Relaxed crystal structures

AcRh2Ge2 (I4/mmm), relaxed in r2SCAN:
{"group": "I4/mmm", "cell": {"a": 4.234, "c": 11.036}, "sites": [["Ac", "2a", 0, 0, 0], ["Rh", "4d", 0, 0.5, 0.25], ["Ge", "4e", 0, 0, 0.3651]]}

CaLaRh2Ge2 (Pmma), relaxed in r2SCAN:
{"group": "Pmma", "cell": {"a": 5.957, "b": 5.967, "c": 7.109}, "sites": [["La", "2e", 0.25, 0, 0.3216], ["Ca", "2f", 0.25, 0.5, 0.6845], ["Rh", "4g", 0, 0.2532, 0], ["Ge", "2e", 0.25, 0, 0.8085], ["Ge", "2f", 0.25, 0.5, 0.1998]]}

La2OsRhGe2 (P-4m2), relaxed in r2SCAN:
{"group": "P-4m2", "cell": {"a": 4.286, "c": 7.22}, "sites": [["La", "2g", 0, 0.5, 0.6882], ["Rh", "1a", 0, 0, 0], ["Os", "1b", 0.5, 0.5, 0], ["Ge", "2g", 0, 0.5, 0.1859]]}

CaRhGe (P4/nmm), relaxed in PBEsol:
{"group": "P4/nmm", "origin": 2, "cell": {"a": 4.144, "c": 6.904}, "sites": [["Ca", "2c", 0.25, 0.25, 0.6746], ["Rh", "2a", 0.75, 0.25, 0], ["Ge", "2c", 0.25, 0.25, 0.1994]]}

CaRhGe (Pnma), relaxed in PBEsol:
{"group": "Pnma", "cell": {"a": 7.178, "b": 4.352, "c": 7.091}, "sites": [["Ca", "4c", -0.0062, 0.25, 0.6825], ["Rh", "4c", 0.1459, 0.25, 0.0694], ["Ge", "4c", 0.3032, 0.25, 0.3913]]}
